Relaxed structures: R32 Ni3S2(10-11) on P-3m1 MgAl2C2(0001)

3 cells of Ni3S2(10-11) on 5 of MgAl2C2(0001), with [10-1-2] along [1-100]; the film is strained by +2.0% and −0.9% in the plane and −0.4% along its normal. The learned potential PET-MAD placed the film on the substrate, for up to three pairs of terminations. DFT then relaxed up to 6 Å on each side of the interface, with the rest of the substrate held and the rest of the film rigid, and the same atoms of each slab alone.

The interface (40 Al, 40 C, 20 Mg, 27 Ni and 18 S atoms), relaxed in r2SCAN+rVV10:
145
Lattice="0 5.8304 0 -8.4155 -2.9152 0 0 0 48" pbc="T T F"
Al -6.733 -1.94 7.24
Al -5.05 0.975 7.24
Al -1.684 0.975 7.24
Al -3.367 3.89 7.24
Al -0.001 3.89 7.24
C -5.05 -0.969 7.671
C -6.733 1.946 7.671
C -3.367 1.946 7.671
C 0 1.946 7.671
C -1.683 4.861 7.671
Mg -8.415 -2.911 9.257
Mg -6.731 0.004 9.257
Mg -3.365 0.004 9.257
Mg -5.048 2.919 9.257
Mg -1.682 2.919 9.257
C -6.732 -1.942 10.813
C -5.049 0.973 10.813
C -1.682 0.973 10.813
C -3.365 3.888 10.813
C 0.001 3.888 10.813
Al -5.05 -0.971 11.274
Al -6.733 1.945 11.274
Al -3.367 1.944 11.274
Al -0.001 1.944 11.274
Al -1.684 4.86 11.274
Al -6.732 -1.944 13.005
Al -5.049 0.972 13.005
Al -1.683 0.972 13.005
Al -3.366 3.887 13.005
Al 0 3.887 13.005
C -5.049 -0.972 13.47
C -6.732 1.944 13.47
C -3.366 1.944 13.47
C 0 1.944 13.47
C -1.683 4.859 13.47
Mg -6.732 0 15.024
Mg -3.366 0 15.024
Mg 0 0 15.024
Mg -5.049 2.915 15.024
Mg -1.683 2.915 15.024
C -6.732 -1.944 16.577
C -5.049 0.972 16.577
C -1.683 0.972 16.577
C -3.366 3.887 16.577
C 0 3.887 16.577
Al -5.049 -0.972 17.042
Al -6.732 1.944 17.042
Al -3.366 1.944 17.042
Al 0 1.944 17.042
Al -1.683 4.859 17.042
Al -6.732 -1.944 18.766
Al -5.049 0.972 18.766
Al -1.683 0.972 18.766
Al -3.366 3.887 18.766
Al 0 3.887 18.766
C -5.049 -0.972 19.23
C -6.732 1.944 19.23
C -3.366 1.944 19.23
C 0 1.944 19.23
C -1.683 4.859 19.23
Mg -6.732 0 20.784
Mg -3.366 0 20.784
Mg 0 0 20.784
Mg -5.049 2.915 20.784
Mg -1.683 2.915 20.784
C -6.732 -1.944 22.337
C -5.049 0.972 22.337
C -1.683 0.972 22.337
C -3.366 3.887 22.337
C 0 3.887 22.337
Al -5.049 -0.972 22.802
Al -6.732 1.944 22.802
Al -3.366 1.944 22.802
Al 0 1.944 22.802
Al -1.683 4.859 22.802
Al -6.734 -1.95 24.545
Al -5.05 0.968 24.548
Al -1.69 0.97 24.531
Al -3.372 3.884 24.542
Al -0.004 3.884 24.528
C -5.044 -0.97 25.003
C -6.734 1.934 24.971
C -3.364 1.94 25.032
C -0.013 1.937 24.963
C -1.693 4.859 24.996
Mg -6.804 -0.03 26.544
Mg -0.02 5.81 26.542
Mg -3.362 -0.039 26.6
Mg -5.088 2.9 26.593
Mg -1.658 2.935 26.556
C -6.762 -1.938 27.929
C -0.033 3.837 27.958
C -5.112 0.991 28.194
C -3.395 3.853 28.168
C -1.663 0.891 28.269
Al -6.862 1.973 28.536
Al -8.377 -0.969 28.569
Al -5.146 -1.008 28.591
Al -1.647 4.766 28.636
Al -3.378 1.882 28.656
Ni -3.445 3.725 30.297
Ni -5.246 1.623 30.352
Ni -0.989 0.597 30.476
S -7.318 2.622 30.862
S -1.597 2.68 30.88
S -4.619 -0.34 30.956
Ni -3.108 1.212 31.648
Ni -5.913 -1.841 31.818
Ni -0.262 4.105 31.806
S -1.669 -0.242 32.71
Ni -3.716 -1.111 32.751
S -7.287 -0.298 32.767
Ni -6.496 1.808 32.768
Ni -0.964 1.874 32.797
S -4.434 2.594 32.767
Ni -6.556 0.323 34.749
Ni -0.948 0.342 34.741
S -4.451 -0.417 34.786
S -7.263 2.495 34.783
S -1.663 2.508 34.811
Ni -3.738 3.258 34.767
Ni -5.896 -1.849 35.77
Ni -3.091 1.066 35.77
Ni -0.286 3.981 35.77
S -7.267 -0.382 36.74
S -1.657 -0.382 36.74
S -4.462 2.533 36.74
Ni -3.746 -1.119 36.786
Ni -6.552 1.796 36.786
Ni -0.941 1.796 36.786
Ni -6.556 0.261 38.711
Ni -0.945 0.261 38.711
Ni -3.751 3.176 38.711
S -4.444 -0.438 38.777
S -7.249 2.478 38.777
S -1.639 2.478 38.777
Ni -5.868 -1.85 39.805
Ni -3.062 1.065 39.805
Ni -0.257 3.98 39.805
Ni -3.584 -1.187 40.649
Ni -6.389 1.728 40.649
Ni -0.779 1.728 40.649
S -7.213 -0.313 40.789
S -1.602 -0.313 40.789
S -4.407 2.602 40.789

The strained slab of R32 Ni3S2(10-11) alone (27 Ni and 18 S atoms), relaxed in r2SCAN+rVV10:
45
Lattice="0 5.8304 0 -8.4155 -2.9152 0 0 0 24" pbc="T T F"
S -4.577 -0.716 6.959
S -7.383 2.2 6.959
S -1.772 2.2 6.959
Ni -6.576 0.152 7.114
Ni -0.966 0.152 7.114
Ni -3.772 3.067 7.114
Ni -6.047 -2.094 7.966
Ni -3.242 0.821 7.966
Ni -0.437 3.736 7.966
S -7.427 -0.601 8.983
S -1.816 -0.601 8.983
S -4.621 2.314 8.983
Ni -3.919 -1.303 9.053
Ni -6.724 1.612 9.053
Ni -1.114 1.612 9.053
S -4.632 -0.659 11.027
Ni -6.723 0.082 10.982
Ni -1.113 0.082 10.982
S -7.437 2.256 11.027
S -1.827 2.256 11.027
Ni -3.918 2.998 10.982
Ni -6.071 -2.099 12.003
Ni -3.265 0.817 12.003
Ni -0.46 3.732 12.003
S -7.441 -0.631 12.974
S -1.831 -0.631 12.974
Ni -6.726 1.547 13.019
Ni -1.115 1.547 13.019
S -4.636 2.284 12.974
Ni -3.92 4.462 13.019
Ni -6.73 0.011 14.945
Ni -1.119 0.011 14.945
Ni -3.925 2.927 14.945
S -4.618 -0.687 15.01
S -7.423 2.228 15.01
S -1.813 2.228 15.01
Ni -3.236 0.816 16.038
Ni -6.042 3.731 16.038
Ni -0.431 3.731 16.038
Ni -6.563 1.479 16.883
Ni -0.953 1.479 16.883
Ni -3.758 4.394 16.883
S -7.387 -0.563 17.023
S -1.776 -0.563 17.023
S -4.581 2.353 17.023
